Relaxed structures: amorphous SiO2/HfO2 with an oxide layer of 75% Mo and 25% Sm

Each slab has the added oxide between SiO2 below and HfO2 above. Learned potentials melted, quenched and relaxed it. DFT then relaxed only its middle, for up to 12 steps.

A slab (Hf24Mo6O117Si24Sm2), relaxed in r2SCAN:
173
Lattice="10.5 0 0 0 10.5 0 0 0 30" pbc="T T F"
O 8.543 4.627 5.041
O 1.223 1.496 5.073
O 0.797 4.043 5.065
O 10.306 6.548 5.063
O 5.775 4.204 5.302
O 3.434 2.932 5.357
O 0.224 9.252 5.401
Si 10.056 5 5.546
Si 1.808 2.898 5.681
Si 1.114 0.074 5.854
Si 7.151 4.893 5.865
O 6.842 6.506 5.897
O 2.092 7.518 5.894
Si 0.482 7.724 5.946
O 2.669 10.062 5.907
O 4.549 8.046 6.203
Si 4.738 3.371 6.259
Si 3.081 8.616 6.541
Si 5.918 7.465 6.835
O 5.706 2.26 7.03
O 0.391 0.531 7.222
O 10.038 4.964 7.177
O 1.788 3.089 7.319
O 7.397 4.171 7.312
O 6.677 8.809 7.316
O 8.363 1.619 7.407
O 4.088 4.281 7.456
O 0.072 7.45 7.521
Si 7.131 2.637 7.797
Si 9.507 0.617 8.029
O 5.611 6.534 8.127
O 2.691 8.867 8.107
O 8.942 9.605 8.134
Si 2.647 4.184 8.191
O 1.87 5.605 8.181
Si 0.286 5.98 8.202
Si 7.537 9.067 8.662
O 6.981 2.682 9.388
O 7.638 7.619 9.398
O 9.809 1.173 9.481
O 4.274 10.35 9.514
Si 6.348 6.648 9.576
Si 2.933 9.427 9.6
O 2.92 3.733 9.717
O 10.21 5.888 9.705
O 6.865 10.118 9.68
O 1.744 10.325 10.25
O 6.673 5.248 10.294
O 0.064 3.451 10.546
Si 5.521 10.422 10.54
O 5.367 7.227 10.703
O 3.105 8.284 10.736
Si 9.915 2.02 10.802
Si 6.92 2.416 10.957
Si 0.053 5.027 11.061
O 5.769 1.35 11.21
Si 2.877 4.321 11.228
O 1.639 5.344 11.406
O 8.446 2.188 11.486
O 4.318 4.91 11.637
Si 4.404 8.074 11.703
Si 5.937 5.064 11.766
O 5.223 9.483 11.799
Si 1.201 10.296 11.785
O 0.221 1.116 11.86
O 6.52 3.542 12.049
O 2.548 3.063 12.219
O 0.55 8.925 12.249
O 9.564 5.157 12.294
O 2.192 0.328 13.011
O 6.555 5.812 13.029
O 4.192 7.49 13.138
O 8.504 9.115 13.322
Mo 1.786 2.101 13.581
Sm 8.349 3.748 13.617
O 7.65 1.349 13.894
O 0.199 2.744 14.002
Hf 10.382 8.516 14.094
Mo 7.834 10.249 14.545
Sm 5.691 7.056 14.695
O 6.317 9.404 14.765
O 2.791 2.389 14.875
O 1.627 8.127 15.005
O 9.924 10.144 15.101
O 6.851 3.953 15.241
O 9.457 7.131 15.251
O 3.917 6.583 15.978
O 8.013 0.132 16.453
O 5.751 1.641 16.489
Mo 2.392 7.352 16.464
Si 6.441 3.198 16.587
O 7.15 7.138 16.617
O 1.455 0.668 16.735
Mo 8.819 6.919 17.002
O 9.109 5.157 17.136
O 1.276 6.232 17.091
Hf 10.008 0.164 17.214
O 7.783 2.666 17.384
O 2.635 3.143 17.54
O 9.719 8.595 17.47
O 5.464 3.988 17.567
O 2.681 8.612 17.673
Mo 6.583 0.566 17.758
O 5.663 9.674 17.77
O 10.344 2.135 17.884
Mo 1.883 1.781 18.14
Hf 9.072 3.658 18.586
O 3.256 0.657 18.892
O 8.622 7.032 18.943
O 8.223 10.469 18.918
O 0.436 10.226 19.003
O 6.221 1.471 19.317
Hf 5.352 4.233 19.544
O 0.178 4.583 19.512
O 7.457 4.582 19.478
O 4.229 5.818 19.525
Hf 2.283 9.381 19.584
Hf 9.537 8.809 19.72
O 1.524 2.209 19.942
O 0.966 7.871 19.906
O 3.907 8.597 20.284
O 9.091 2.459 20.431
O 4.384 2.852 20.561
O 6.489 7.656 20.666
Hf 7.777 0.917 20.799
Hf 4.216 0.961 20.846
Hf 7.761 6.181 20.823
Hf 0.503 6.182 20.863
Hf 4.702 6.994 20.993
Hf 0.417 3.236 21.111
O 9.377 7.434 21.231
O 9.148 10.119 21.309
O 5.942 0.099 21.408
O 1.908 4.837 21.437
O 5.937 5.186 21.414
O 2.483 10.454 21.357
O 9.453 4.899 21.515
O 0.608 1.106 23.032
O 4.115 1.103 23.026
O 7.62 1.103 23.027
O 0.618 6.358 23.041
O 4.124 6.358 23.032
O 7.619 6.356 23.036
O 0.616 3.832 23.23
O 4.119 3.829 23.217
O 7.618 3.828 23.226
O 0.613 9.078 23.233
O 4.114 9.078 23.226
O 7.618 9.075 23.228
Hf 2.369 4.948 23.516
Hf 5.869 4.947 23.514
Hf 9.366 4.948 23.522
Hf 2.364 10.195 23.515
Hf 5.867 10.191 23.509
Hf 9.364 10.195 23.516
Hf 0.614 2.36 24.616
Hf 4.117 2.36 24.608
Hf 7.615 2.355 24.613
Hf 0.616 7.611 24.626
Hf 4.117 7.609 24.619
Hf 7.616 7.608 24.622
O 2.364 1.068 24.983
O 5.867 1.064 24.978
O 9.362 1.065 24.989
O 2.369 3.508 25.038
O 5.863 3.506 25.039
O 9.364 3.507 25.046
O 2.375 6.316 24.991
O 5.867 6.314 24.992
O 9.365 6.315 24.998
O 2.366 8.759 25.046
O 5.866 8.757 25.042
O 9.364 8.759 25.05

A slab (Hf24Mo6O117Si24Sm2), relaxed in r2SCAN:
173
Lattice="10.5 0 0 0 10.5 0 0 0 31" pbc="T T F"
O 5.078 5.465 5.542
O 4.267 8.167 5.489
O 4.216 2.88 5.617
O 3.462 0.288 5.731
O 9.48 2.924 5.929
O 1.594 2.156 6.011
O 6.843 3.628 5.981
O 1.657 8.867 6.128
Si 5.261 3.991 6.242
Si 5.203 6.975 6.168
Si 3.259 9.254 6.239
Si 3.172 1.799 6.288
O 6.788 7.422 6.27
O 10.28 0.239 6.364
O 8.656 5.58 6.451
O 9.494 8.159 6.5
Si 0.085 1.847 6.56
Si 8.335 3.964 6.556
Si 8.275 7.118 6.932
Si 0.212 9.227 6.851
O 4.516 6.729 7.607
O 3.715 9.208 7.809
O 3.427 1.845 7.899
O 4.916 3.97 7.854
O 8.313 3.641 8.136
O 0.013 2.103 8.162
O 0.502 9.185 8.47
O 8.092 7.309 8.552
Si 3.869 7.798 8.607
Si 4.4 2.756 8.828
Si 9.313 2.744 9.03
O 2.362 7.375 9.035
O 5.733 1.923 9.223
O 8.68 1.273 9.484
Si 1.143 8.271 9.646
O 3.561 3.346 10.049
Si 8.768 7.466 10.013
O 10.392 7.352 10.131
O 4.57 7.64 10.098
O 9.549 3.719 10.331
O 8.397 9.042 10.433
Si 8.54 0.172 10.685
Si 6.305 2.041 10.769
O 8.229 6.103 10.768
O 1.637 9.322 10.783
O 7.069 3.48 10.94
O 2.406 1.34 11.158
Si 8.352 4.502 11.181
O 7.146 0.755 11.318
Si 3.474 2.516 11.438
Si 4.082 6.906 11.486
O 9.813 0.397 11.695
O 4.999 2.018 11.736
O 4.561 5.384 11.748
O 2.445 6.88 11.723
Si 2.307 10.37 11.799
O 3.837 9.969 12.141
O 3.046 3.425 12.672
O 8.527 4.525 12.788
O 4.659 7.662 12.796
Si 4.056 4.634 13.145
O 1.459 0.026 13.222
O 0.41 5.897 13.162
Si 1.914 6.575 13.248
Si 4.697 9.196 13.289
O 8.823 9.306 13.405
O 6.298 9.413 13.403
Mo 9.988 0.174 13.602
O 7.769 7.016 13.735
O 5.316 4.12 13.944
O 3.009 5.605 13.943
O 9.144 1.59 14.073
O 1.772 7.925 14.086
Si 7.494 8.612 14.136
Mo 9.332 6.005 14.164
Sm 7.225 3.341 14.493
O 4 9.586 14.682
O 9.022 4.702 15.25
O 0.058 10.032 15.237
O 9.911 7.19 15.287
Hf 2.133 9.439 15.258
O 7.546 8.84 15.691
O 6.593 1.481 15.784
O 1.314 4.005 16.395
O 6.642 4.392 16.452
O 2.1 0.74 16.638
O 2.225 8.456 16.937
Sm 9.2 8.59 17.116
O 5.437 6.87 17.23
Mo 6.415 1.008 17.464
O 8.237 6.517 17.491
Mo 6.668 5.745 17.577
O 2.659 5.995 17.627
O 4.952 0.056 17.864
O 3.611 3.352 17.891
Mo 2.099 4.249 17.862
O 7.805 0.074 17.976
O 10.446 10.391 18.137
Si 2.048 7.415 18.152
Mo 1.485 0.777 18.269
O 0.465 7.28 18.445
O 0.881 2.535 18.478
O 6.192 2.479 18.456
O 2.459 10.021 19.08
O 6.306 5.327 19.366
O 8.758 8.428 19.436
O 1.18 4.679 19.533
O 2.859 7.645 19.588
O 3.249 1.69 19.79
Hf 4.413 10.173 19.847
O 8.671 1.7 19.894
Hf 4.77 3.072 19.93
O 9.049 4.938 19.939
O 5.393 8.553 20.028
O 3.799 4.867 20.056
Hf 9.462 10.187 20.142
Hf 10.099 3.188 20.196
Hf 9.867 6.899 20.219
Hf 4.891 6.672 20.309
O 0.607 1 20.465
O 5.671 0.992 20.632
O 0.31 8.853 20.9
O 6.279 3.393 21.242
Hf 2.261 4.907 21.407
O 0.989 6.493 21.448
Hf 2.193 1.561 21.527
Hf 7.406 1.647 21.492
Hf 7.525 5.062 21.461
Hf 2.075 8.245 21.477
O 0.991 3.27 21.647
O 6.075 6.336 21.741
O 3.188 10.117 21.71
O 3.543 3.128 21.896
O 8.774 3.226 21.934
O 8.819 6.597 21.912
O 3.474 6.702 21.912
O 8.55 10.43 21.86
O 2.295 1.437 23.579
O 7.544 1.434 23.58
O 2.294 4.935 23.581
O 7.542 4.936 23.581
O 2.294 8.436 23.579
O 7.545 8.432 23.579
O 4.822 1.437 23.78
O 10.074 1.433 23.779
O 4.822 4.939 23.78
O 10.072 4.931 23.78
O 4.823 8.437 23.778
O 10.073 8.434 23.777
Hf 3.712 3.187 24.064
Hf 8.961 3.182 24.065
Hf 3.711 6.688 24.065
Hf 8.962 6.683 24.064
Hf 3.712 10.186 24.064
Hf 8.963 10.185 24.064
Hf 1.05 1.432 25.167
Hf 6.297 1.435 25.167
Hf 1.048 4.931 25.167
Hf 6.297 4.936 25.168
Hf 1.047 8.432 25.166
Hf 6.299 8.435 25.166
O 2.345 3.184 25.537
O 7.592 3.184 25.536
O 2.346 6.686 25.538
O 7.596 6.687 25.539
O 2.345 10.184 25.537
O 7.594 10.187 25.536
O 5.152 3.188 25.592
O 10.404 3.181 25.592
O 5.154 6.689 25.591
O 10.405 6.683 25.589
O 5.154 10.185 25.591
O 10.404 10.182 25.591

A slab (Hf24Mo6O117Si24Sm2), relaxed in r2SCAN:
173
Lattice="10.5 0 0 0 10.5 0 0 0 31" pbc="T T F"
O 6.141 0.869 5.469
O 5.346 5.989 5.647
O 4.824 8.987 5.59
O 6.362 3.542 5.696
O 8.602 1.873 5.756
O 3.577 0.885 6.089
Si 7.016 2.098 6.096
Si 4.957 0.007 6.197
O 0.947 1.643 6.23
O 10.083 3.88 6.219
O 1.465 5.712 6.323
O 9.335 6.486 6.28
Si 5.143 7.518 6.257
Si 9.977 2.309 6.565
Si 5.979 4.816 6.626
O 6.708 7.78 6.737
Si 10.425 5.354 6.775
Si 2.174 0.802 6.91
O 1.809 9.721 6.882
O 3.753 7.246 7.12
Si 7.979 6.825 7.155
O 7.331 5.355 7.345
Si 2.366 6.455 7.474
O 6.782 2.084 7.709
O 5.356 10.391 7.795
O 5.014 4.557 7.906
O 1.222 7.476 8.019
O 9.706 1.882 8.111
Si 1.21 9.049 8.229
O 10.347 5.186 8.391
O 2.41 1.189 8.506
O 8.545 7.534 8.475
O 10.334 9.829 8.505
Si 6.513 0.741 8.566
O 2.702 5.34 8.601
O 7.905 10.429 8.584
Si 9.359 0.531 8.946
Si 4.13 4.897 9.222
O 2.123 9.375 9.544
Si 2.543 0.392 9.921
Si 10.354 5.532 9.976
Si 8.691 7.128 10.047
O 6.197 1.185 10.069
O 4.998 5.903 10.156
O 3.522 3.78 10.271
O 8.717 5.481 10.325
O 10.331 7.173 10.315
O 9.235 0.905 10.502
O 3.93 0.264 10.696
O 0.976 4.727 10.815
O 1.6 1.211 10.936
O 7.638 7.945 10.932
Si 5.356 0.622 11.318
Si 2.45 4.344 11.404
Si 4.822 5.836 11.787
O 5.971 9.752 11.906
O 3.21 5.65 12.045
Si 9.518 0.809 12.066
Si 6.657 8.324 12.171
O 10.403 9.974 12.333
O 5.266 1.802 12.408
O 5.513 4.518 12.423
O 5.5 7.181 12.375
Si 1.478 1.79 12.451
O 2.288 3.19 12.53
O 10.378 2.102 12.571
O 8.235 0.783 13.056
Si 5.674 3.129 13.233
O 1.794 8.184 13.24
O 7.567 8.418 13.496
O 1.859 0.676 13.569
O 7.199 3.068 13.728
Mo 0.911 9.45 13.861
O 4.667 3.141 14.535
O 9.902 8.787 14.579
Mo 8.183 1.733 14.711
O 7.294 6.287 15.033
Mo 8.17 7.805 15.195
O 9.771 1.217 15.381
O 7.027 0.871 15.545
O 0.697 3.862 15.673
O 1.762 9.596 15.666
O 8.383 3.442 15.873
Mo 4.184 3.141 16.333
O 4.082 8.226 16.315
O 7.104 8.587 16.291
O 9.443 7.188 16.385
Sm 5.508 6.591 16.515
O 3.967 4.855 16.747
O 2.766 2.181 16.764
Mo 9.901 3.811 16.763
Si 2.674 8.751 16.79
Sm 0.928 0.765 17.145
O 5.498 2.615 17.256
O 1.734 7.556 17.354
O 10.106 2.471 17.882
O 10.049 5.226 17.925
O 2.733 9.926 17.962
Hf 10.418 7.488 18.07
O 10.06 9.505 18.136
O 6.434 5.899 18.325
O 9.075 6.822 19.604
O 1.125 0.954 19.665
O 4.621 0.963 19.829
O 1.187 3.759 19.802
O 4.465 3.853 19.764
O 1.182 6.292 19.794
O 4.673 8.931 19.834
O 8.028 1.046 19.857
O 8.085 4.062 19.889
Hf 6.22 4.917 19.944
O 4.44 6.426 20.031
O 1.158 8.968 20.039
O 7.938 9.074 19.962
Hf 2.858 10.159 19.99
Hf 9.944 4.914 20.053
Hf 9.771 10.126 20.099
Hf 6.332 10.285 20.214
Hf 2.784 4.891 20.255
Hf 1.089 2.258 21.278
Hf 4.553 2.339 21.314
Hf 8.11 2.434 21.309
Hf 8.191 7.556 21.282
Mo 4.614 7.679 21.306
Hf 1.062 7.532 21.4
O 6.29 3.358 21.502
O 9.891 3.426 21.521
O 6.443 6.191 21.594
O 3.057 8.634 21.611
O 9.813 8.717 21.64
O 2.808 0.887 21.726
O 9.908 0.928 21.744
O 2.827 3.448 21.666
O 6.177 8.637 21.676
O 6.325 0.863 21.839
O 9.893 6.124 21.81
O 2.812 6.181 21.842
O 1.109 2.055 23.447
O 4.603 2.058 23.445
O 8.111 2.055 23.444
O 1.108 7.305 23.442
O 4.603 7.307 23.442
O 8.11 7.305 23.44
O 1.113 4.777 23.638
O 4.61 4.781 23.637
O 8.113 4.779 23.632
O 1.112 10.029 23.637
O 4.611 10.032 23.636
O 8.112 10.03 23.638
Hf 2.86 0.649 23.93
Hf 6.362 0.647 23.928
Hf 9.863 0.647 23.93
Hf 2.861 5.898 23.929
Hf 6.363 5.897 23.924
Hf 9.863 5.896 23.925
Hf 1.112 3.312 25.031
Hf 4.611 3.315 25.029
Hf 8.113 3.313 25.025
Hf 1.111 8.56 25.027
Hf 4.61 8.564 25.026
Hf 8.112 8.559 25.025
O 2.86 2.022 25.402
O 6.36 2.023 25.396
O 9.862 2.02 25.4
O 2.858 7.271 25.398
O 6.361 7.271 25.392
O 9.86 7.268 25.395
O 2.863 4.464 25.458
O 6.364 4.463 25.452
O 9.86 4.462 25.454
O 2.862 9.713 25.456
O 6.361 9.711 25.455
O 9.862 9.71 25.457

A slab (Hf24Mo6O117Si24Sm2), relaxed in r2SCAN:
173
Lattice="10.5 0 0 0 10.5 0 0 0 30" pbc="T T F"
O 1.266 4.502 5.019
O 0.423 7.21 5.127
O 9.204 5.132 5.196
O 2.024 1.841 5.344
O 6.231 4.824 5.383
O 1.295 9.807 5.412
O 7.524 7.031 5.452
O 6.347 9.361 5.533
Si 0.225 5.643 5.583
O 9.134 9.117 5.567
O 3.734 3.728 5.728
Si 2.143 3.384 5.848
Si 7.704 5.474 5.79
Si 0.193 8.676 5.852
O 3.873 10.435 5.936
Si 7.675 8.526 6.014
Si 2.305 0.413 6.077
Si 4.957 4.532 6.412
Si 5.14 9.681 6.609
O 4.251 5.845 7.05
O 0.579 5.734 7.177
O 7.866 5.01 7.338
O 4.654 8.32 7.348
O 1.551 3.405 7.389
O 0.396 8.59 7.443
O 5.615 3.677 7.629
O 7.579 8.41 7.639
O 2.048 0.667 7.661
O 5.914 10.472 7.81
O 7.849 2.363 8.078
Si 4.088 7.032 8.138
Si 7.139 3.821 8.158
Si 1.022 4.642 8.301
O 2.556 7.418 8.488
Si 7.001 9.549 8.633
Si 1.189 8.236 8.792
O 8.207 0.038 9.105
Si 1.952 0.548 9.227
O 2.446 4.815 9.153
O 5.064 6.569 9.384
Si 7.816 1.548 9.513
O 10.434 4.72 9.527
O 6.792 4.414 9.632
O 1.438 9.578 9.625
O 0.263 7.308 9.697
O 3.431 0.7 9.863
O 1.006 1.675 9.914
O 6.378 8.942 10.009
O 6.283 1.65 10.069
Si 5.725 5.416 10.358
Si 0.133 5.999 10.604
O 8.693 2.116 10.742
Si 2.705 4.701 10.75
O 4.324 4.824 11.044
O 1.567 5.711 11.378
Si 3.554 0.4 11.455
Si 1.365 2.042 11.468
O 2.433 3.268 11.459
O 9.358 6.304 11.522
Si 5.944 9.283 11.536
O 6.701 5.835 11.576
O 4.313 9.491 11.612
Si 6.088 1.624 11.688
O 6.667 0.141 12.076
O 2.1 0.714 12.101
O 4.497 1.559 12.085
O 0.129 2.464 12.339
Si 9.013 2.616 12.272
Si 8.13 5.638 12.356
O 6.503 2.928 12.463
O 8.704 4.15 12.54
O 6.316 8.135 12.585
O 9.435 9.396 12.791
O 8.555 1.612 13.469
Sm 4.729 3.51 13.713
O 4.619 5.816 13.725
O 7.819 6.263 13.812
Mo 5.49 7.321 14.079
Mo 9.067 10.416 14.088
O 4.332 8.477 14.434
O 5.604 1.516 14.88
O 2.753 2.923 14.868
O 0.042 3.459 14.914
O 2.13 7.234 15.055
O 7.95 9.645 15.24
O 10.441 10.495 15.2
O 9.786 7.428 15.442
O 6.324 7.081 15.637
Mo 8.289 6.567 15.736
O 5.651 3.947 15.827
Mo 1.377 3.307 15.913
O 8.646 5.014 16.269
Mo 5.837 2.285 16.421
O 1.723 5.014 16.668
Mo 2.196 6.811 16.66
Sm 9.503 9.337 17.031
O 7.415 1.831 17.182
O 0.945 2.125 17.168
O 3.849 7.176 17.213
O 4.367 1.857 17.336
O 8.034 7.505 17.346
O 1.028 7.905 17.558
O 9.485 0.47 18.902
O 9.476 3.031 19.136
O 5.972 3.128 19.078
O 2.523 3.227 19.095
O 6.043 5.835 19.099
O 6.019 8.335 19.117
O 5.968 0.62 19.235
O 2.463 0.664 19.15
O 9.486 5.855 19.205
O 2.414 6.172 19.168
O 9.459 8.389 19.18
Hf 7.704 1.942 19.326
Hf 0.784 2.028 19.319
Hf 4.434 7.054 19.255
Hf 4.224 1.97 19.42
Hf 7.712 7.185 19.433
Hf 0.565 7.089 19.519
O 3.957 8.682 20.396
Hf 6.001 4.497 20.644
Hf 2.506 4.589 20.625
Hf 5.939 9.753 20.61
Hf 9.453 9.862 20.631
Hf 9.453 4.445 20.661
O 0.897 8.698 20.665
Hf 2.462 9.979 20.721
O 0.773 3.438 20.841
O 4.23 3.427 20.911
O 7.708 3.368 20.874
O 7.721 8.675 20.89
O 7.822 0.698 21.042
O 4.268 5.965 21.033
O 0.65 0.744 21.065
O 4.22 0.677 21.138
O 7.716 5.915 21.105
O 0.728 5.921 21.154
O 2.483 4.801 22.772
O 5.986 4.793 22.776
O 9.482 4.797 22.773
O 2.478 10.047 22.772
O 5.984 10.044 22.777
O 9.474 10.047 22.776
O 2.483 2.072 22.974
O 5.983 2.068 22.981
O 9.481 2.072 22.976
O 2.481 7.324 22.958
O 5.98 7.318 22.966
O 9.478 7.321 22.962
Hf 0.73 0.957 23.262
Hf 4.231 0.957 23.268
Hf 7.732 0.955 23.269
Hf 0.729 6.207 23.25
Hf 4.229 6.205 23.256
Hf 7.73 6.202 23.256
Hf 2.483 3.543 24.358
Hf 5.985 3.54 24.363
Hf 9.485 3.543 24.36
Hf 2.479 8.788 24.352
Hf 5.981 8.785 24.356
Hf 9.479 8.786 24.355
O 0.732 4.832 24.724
O 4.23 4.831 24.728
O 7.735 4.83 24.731
O 0.726 10.077 24.727
O 4.226 10.076 24.73
O 7.728 10.074 24.736
O 0.734 2.392 24.789
O 4.232 2.391 24.795
O 7.734 2.389 24.797
O 0.731 7.636 24.778
O 4.227 7.636 24.782
O 7.73 7.634 24.783

A slab (Hf24Mo6O117Si24Sm2), relaxed in r2SCAN:
173
Lattice="10.5 0 0 0 10.5 0 0 0 31" pbc="T T F"
O 4.432 2.27 5.448
O 1.666 3.479 5.565
O 6.175 0.134 5.734
O 9.395 3.806 5.793
O 7.003 2.709 5.866
O 8.606 9.774 6.117
Si 5.783 1.675 6.176
Si 3.135 2.977 6.181
O 7.207 5.324 6.408
O 6.801 7.912 6.39
O 0.163 8.031 6.44
Si 0.353 3.848 6.517
Si 7.929 3.869 6.519
Si 7.053 9.508 6.56
O 0.58 0.2 6.674
O 3.737 4.37 6.747
O 2.503 6.864 6.893
Si 10.016 9.482 6.857
O 0.433 5.36 7.133
O 2.725 1.775 7.187
Si 6.63 6.561 7.295
Si 0.928 6.899 7.346
Si 3.577 5.791 7.492
O 5.041 6.431 7.584
Si 1.262 1.297 7.677
O 0.365 2.667 7.663
O 5.627 1.62 7.81
O 8.175 3.65 8.106
O 6.676 9.743 8.133
O 9.646 9.429 8.425
O 7.392 6.573 8.74
Si 6.426 0.661 8.868
O 2.892 5.455 8.924
O 0.65 7.372 8.902
O 1.536 0.612 9.105
O 7.923 1.244 9.13
Si 8.322 2.785 9.502
Si 10.105 8.451 9.624
O 5.526 0.518 10.189
O 9.785 2.887 10.236
Si 8.069 6.389 10.198
Si 2.809 5.167 10.447
O 9.306 5.331 10.416
O 8.856 7.79 10.412
Si 1.414 0.056 10.61
O 1.492 4.232 10.556
O 7.308 3.246 10.698
O 0.259 9.443 10.711
O 4.3 4.673 10.905
Si 10.396 4.224 10.953
O 6.79 6.053 11.152
O 2.708 9.717 11.162
O 2.528 6.553 11.263
O 1.261 1.345 11.598
Si 5.189 0.806 11.743
Si 5.518 5.295 11.834
O 3.875 1.782 11.899
Si 7.123 2.949 12.326
O 6.444 1.482 12.452
O 4.85 9.906 12.517
O 0.076 4.453 12.57
Si 2.441 1.68 12.675
Si 3.133 6.653 12.744
Si 3.273 9.61 12.69
O 6.041 4.096 12.759
O 4.721 6.377 12.755
O 8.346 2.984 13.316
O 2.954 8.148 13.359
O 2.117 3.025 13.493
O 9.59 9.195 13.54
O 2.539 0.287 13.557
Si 1.231 4.384 13.727
O 2.265 5.66 13.686
O 6.787 8.632 14.609
O 10.416 0.952 14.974
Mo 10.239 9.702 15.006
O 4.742 1.673 15.246
O 0.476 4.349 15.152
Sm 9.135 3.044 15.376
O 1.196 8.73 15.382
O 4.219 9.317 15.431
O 7.515 5.014 15.735
O 4.852 6.87 15.723
Hf 2.797 7.575 15.943
Mo 5.723 8.595 15.897
O 4.809 4.359 16.191
O 9.009 9.344 16.39
O 2.287 5.827 16.502
Mo 4.641 2.572 16.674
Mo 6.179 5.579 16.676
O 6.39 10.085 17.027
O 8.839 1.318 17.118
O 9.809 3.777 17.429
Hf 0.717 5.156 17.438
O 6.485 7.417 17.396
O 3.118 2.231 17.52
O 6.098 2.254 17.644
O 10.121 6.727 17.7
O 3.001 8.185 17.679
Mo 8.026 10.313 17.692
O 6.448 4.978 18.239
O 8.428 9.002 18.914
Sm 9.898 2.374 19.146
O 1.392 3.784 19.165
O 7.833 0.843 19.335
O 1.253 1.002 19.416
O 4.742 8.845 19.442
O 4.606 1.068 19.55
O 1.271 6.135 19.461
O 4.559 6.369 19.516
O 1.099 8.727 19.477
O 4.495 3.573 19.565
Hf 10 7.48 19.577
Hf 2.954 7.785 19.631
Hf 2.875 2.246 19.705
O 8.033 3.459 19.717
O 8.127 6.515 19.711
Hf 6.276 7.5 19.672
Hf 6.244 2.449 19.846
Mo 1.191 4.902 20.9
Hf 1.086 10.189 20.947
Hf 4.554 5.001 20.997
Hf 8.047 4.969 20.999
O 6.582 9.012 21.034
Hf 4.704 10.193 20.965
O 10.19 3.922 21.078
O 9.792 8.991 21.134
Hf 8.235 10.21 21.05
O 2.919 9.136 21.16
O 2.647 3.827 21.292
O 6.264 3.873 21.324
O 2.871 1.136 21.447
O 6.399 1.106 21.442
O 9.841 1.056 21.374
O 2.752 6.313 21.416
O 6.289 6.327 21.407
O 10.111 6.305 21.354
O 1.125 5.18 23.085
O 4.624 5.183 23.084
O 8.134 5.181 23.085
O 1.127 10.43 23.084
O 4.628 10.434 23.084
O 8.134 10.43 23.085
O 1.126 2.458 23.281
O 4.623 2.461 23.277
O 8.123 2.459 23.282
O 1.123 7.708 23.284
O 4.622 7.71 23.281
O 8.12 7.707 23.283
Hf 2.874 1.347 23.568
Hf 6.372 1.349 23.569
Hf 9.875 1.345 23.568
Hf 2.872 6.598 23.57
Hf 6.371 6.597 23.571
Hf 9.872 6.595 23.571
Hf 1.126 3.932 24.67
Hf 4.623 3.933 24.668
Hf 8.127 3.932 24.669
Hf 1.123 9.183 24.67
Hf 4.623 9.183 24.669
Hf 8.124 9.182 24.67
O 2.873 5.228 25.043
O 6.375 5.226 25.04
O 9.876 5.226 25.045
O 2.873 10.478 25.041
O 6.375 10.477 25.039
O 9.875 10.476 25.043
O 2.876 2.786 25.094
O 6.372 2.787 25.094
O 9.875 2.786 25.092
O 2.874 8.037 25.095
O 6.369 8.036 25.097
O 9.871 8.035 25.095
